Relaxed point defects in Sc4V6C9 (Cm)

Each is one defect in a periodic cell, named by the atoms that it adds and removes. Nearby atoms may have rearranged, and its site needn't be the most stable one. Unless it was free, the lattice is the bulk crystal's, which may come from another functional.

One interstitial He atom (C27HeSc12V18), relaxed in r2SCAN with the lattice free:
58
Lattice="0 9.0971 0 -10.4463 -13.6456 8.3699 -12.9114 -13.6456 16.7526" pbc="T T T"
C -2.076 -1.492 1.819
C -2.081 1.539 1.819
C -2.076 4.57 1.819
C -4.053 -3.009 3.426
C -4.058 0.022 3.426
C -4.058 3.056 3.426
C -6.282 -7.558 5.109
C -6.287 -4.527 5.113
C -6.287 -1.491 5.113
V -4.808 0.033 5.44
V -4.808 3.045 5.441
V -4.827 -3.009 5.477
C -8.214 -9.076 6.687
C -8.214 -6.039 6.687
C -8.207 -3.009 6.691
V -6.84 -7.558 7.082
V -6.85 -4.516 7.07
V -6.85 -1.502 7.071
Sc -8.82 -3.009 8.841
Sc -8.748 -9.129 8.85
Sc -8.748 -5.986 8.85
C -7.308 -7.558 9.243
C -7.285 -4.506 9.248
C -7.285 -1.512 9.248
V -11.146 -13.627 10.728
V -11.146 -10.585 10.728
V -11.173 -7.558 10.776
C -9.755 -9.069 10.933
C -9.754 -6.046 10.932
C -9.755 -3.009 10.95
V -13.184 -15.135 12.18
V -13.157 -12.106 12.179
V -13.184 -9.078 12.18
C -11.65 -7.558 12.537
C -11.644 -10.592 12.553
C -11.644 -4.523 12.553
V -10.127 -9.097 13.076
V -10.127 -6.019 13.076
V -10.155 -3.009 13.053
C -13.859 -15.141 14.204
C -13.865 -12.106 14.189
C -13.859 -9.072 14.204
Sc -12.249 -7.558 14.549
Sc -12.272 -13.621 14.602
Sc -12.272 -10.591 14.602
C -15.912 -16.655 15.9
C -15.94 -13.603 15.894
C -15.94 -10.609 15.894
Sc -14.525 -15.081 16.353
Sc -14.47 -12.106 16.366
Sc -14.525 -9.131 16.353
He -12.789 -7.56 16.585
V -16.388 -16.655 18.145
V -16.375 -13.619 18.185
V -16.375 -10.594 18.185
Sc -18.575 -21.203 19.735
Sc -18.564 -18.165 19.75
Sc -18.564 -15.145 19.75
